Relaxed surfaces of CrMnTi2 (Fm-3m)

Miller indices refer to the conventional cell with roughly a = 6.2 Å. A slab's termination, or an adsorbate's site, needn't be the most stable one. Unless it was free, the lattice is the bulk crystal's, which may come from another functional.

A (110) slab (5 Cr, 5 Mn and 10 Ti atoms, net moment 19.2 μB), relaxed in r2SCAN:
20
Lattice="4.3079 0 0 0 6.0923 0 0 0 23.3159" pbc="T T F"
Cr 0 0 7.301
Ti 2.154 1.482 7.403
Mn 0 3.046 7.38
Ti 2.154 4.61 7.403
Mn 2.154 0 9.466
Ti 0 1.514 9.499
Cr 2.154 3.046 9.46
Ti 0 4.578 9.499
Cr 0 0 11.658
Ti 2.154 1.538 11.658
Mn 0 3.046 11.658
Ti 2.154 4.555 11.658
Ti 0 1.514 13.817
Ti 0 4.578 13.817
Mn 2.154 0 13.85
Cr 2.154 3.046 13.856
Ti 2.154 1.482 15.913
Mn 0 3.046 15.936
Ti 2.154 4.61 15.913
Cr 0 0 16.015

A (100) slab (4 Cr, 4 Mn and 8 Ti atoms, net moment 13 μB), relaxed in r2SCAN with the first 8 atoms held:
16
Lattice="4.3079 0 0 0 4.3079 0 0 0 25.3616" pbc="T T F"
Ti 2.154 0 10.396
Ti 0 2.154 10.396
Cr 0 0 11.919
Mn 2.154 2.154 11.919
Ti 2.154 0 13.442
Ti 0 2.154 13.442
Mn 0 0 14.965
Cr 2.154 2.154 14.965
Ti 2.154 0 7.475
Ti 0 2.154 7.475
Cr 2.154 2.154 8.841
Mn 0 0 8.862
Ti 2.154 0 16.501
Ti 0 2.154 16.501
Cr 0 0 18.172
Mn 2.154 2.154 18.265

A (210) slab (16 Cr, 16 Mn and 32 Ti atoms, net moment 58.7 μB), relaxed in r2SCAN:
64
Lattice="6.0923 0 0 0 13.6229 0 0 0 25.5983" pbc="T T F"
Ti 1.509 2.444 7.493
Ti 4.584 2.444 7.493
Cr 3.046 7.239 7.695
Cr 0 0.219 7.84
Mn 0 7.167 7.774
Mn 3.046 0.227 7.873
Ti 1.453 11.678 8.749
Ti 4.639 11.678 8.749
Ti 1.561 4.933 8.758
Ti 4.531 4.933 8.758
Cr 0 9.547 9.326
Cr 3.046 2.834 9.391
Mn 0 2.855 9.395
Mn 3.046 9.603 9.386
Ti 1.503 0.747 9.981
Ti 4.59 0.747 9.981
Ti 1.565 7.455 9.976
Ti 4.528 7.455 9.976
Mn 0 12.274 10.646
Cr 3.046 12.271 10.634
Cr 0 5.499 10.833
Mn 3.046 5.457 10.857
Ti 1.522 3.424 11.419
Ti 4.571 3.424 11.419
Ti 1.488 10.251 11.41
Ti 4.605 10.251 11.41
Cr 0 1.392 12.096
Mn 3.046 1.375 12.085
Mn 0 8.149 12.115
Cr 3.046 8.181 12.079
Ti 1.513 12.932 12.677
Ti 4.579 12.932 12.677
Ti 1.533 6.14 12.922
Ti 4.559 6.14 12.922
Mn 0 4.074 13.514
Cr 3.046 4.057 13.502
Cr 0 10.891 13.519
Mn 3.046 10.923 13.483
Ti 1.524 2.026 14.179
Ti 4.568 2.026 14.179
Ti 1.558 8.821 14.189
Ti 4.534 8.821 14.189
Mn 0 13.615 14.741
Cr 3.046 13.573 14.765
Cr 0 6.801 14.964
Mn 3.046 6.798 14.952
Ti 1.544 4.702 15.618
Ti 4.549 4.702 15.618
Ti 1.481 11.617 15.622
Ti 4.611 11.617 15.622
Cr 0 2.615 16.207
Mn 3.046 2.594 16.203
Mn 0 9.469 16.213
Cr 3.046 9.525 16.273
Ti 1.485 0.517 16.841
Ti 4.607 0.517 16.841
Ti 1.593 7.394 16.85
Ti 4.499 7.394 16.85
Mn 0 5.223 17.726
Cr 3.046 5.23 17.758
Mn 3.046 11.905 17.824
Cr 0 11.833 17.903
Ti 1.538 3.005 18.106
Ti 4.555 3.005 18.106

A (331) slab (16 Cr, 16 Mn and 32 Ti atoms, net moment 59 μB), relaxed in r2SCAN:
64
Lattice="8.6159 0 0 2.154 9.3889 0 0 0 25.8814" pbc="T T F"
Cr 8.625 0.478 7.331
Ti 4.491 8.398 7.852
Ti 8.444 8.385 7.863
Mn 2.158 6.609 7.973
Mn 6.46 6.472 8.065
Ti 4.298 4.869 8.506
Ti 8.62 4.905 8.525
Cr 2.173 3.257 8.591
Cr 6.436 3.295 8.63
Ti 4.312 1.784 9.006
Ti 8.61 2.054 9.356
Mn 2.157 0.539 9.558
Mn 6.46 0.541 9.557
Ti 2.156 8.516 9.69
Ti 6.462 8.44 9.796
Cr 4.302 6.931 10.01
Cr 8.627 6.94 10.03
Ti 2.162 5.393 10.372
Ti 6.455 5.371 10.431
Mn 4.307 3.916 10.768
Mn 8.619 3.994 10.847
Ti 2.204 2.47 11.19
Ti 6.41 2.458 11.197
Cr 4.303 0.988 11.572
Cr 8.62 1.013 11.626
Ti 4.301 8.876 11.909
Ti 8.627 8.879 11.897
Mn 2.155 7.397 12.226
Mn 6.461 7.399 12.251
Ti 4.309 5.926 12.537
Ti 8.615 5.902 12.527
Cr 2.173 4.457 12.922
Cr 6.443 4.438 12.96
Ti 4.306 2.969 13.344
Ti 8.617 2.993 13.354
Mn 2.155 1.496 13.631
Mn 6.461 1.497 13.656
Ti 4.315 0.019 13.972
Ti 8.605 0.015 13.985
Cr 4.313 7.907 14.31
Cr 8.612 7.882 14.256
Ti 2.206 6.437 14.684
Ti 6.412 6.425 14.691
Mn 8.613 4.9 15.035
Mn 4.309 4.979 15.114
Ti 2.161 3.523 15.45
Ti 6.454 3.501 15.51
Cr 4.314 1.963 15.871
Cr 8.605 1.954 15.852
Ti 2.154 0.455 16.086
Ti 6.46 0.378 16.192
Mn 2.156 8.354 16.324
Mn 6.459 8.356 16.324
Ti 8.622 6.841 16.526
Ti 4.304 7.111 16.875
Cr 2.18 5.6 17.252
Cr 6.443 5.638 17.29
Ti 4.317 4.026 17.375
Ti 8.611 3.99 17.357
Mn 2.156 2.422 17.816
Mn 6.458 2.286 17.908
Ti 0.171 0.51 18.018
Ti 4.125 0.497 18.03
Cr 8.606 8.417 18.551
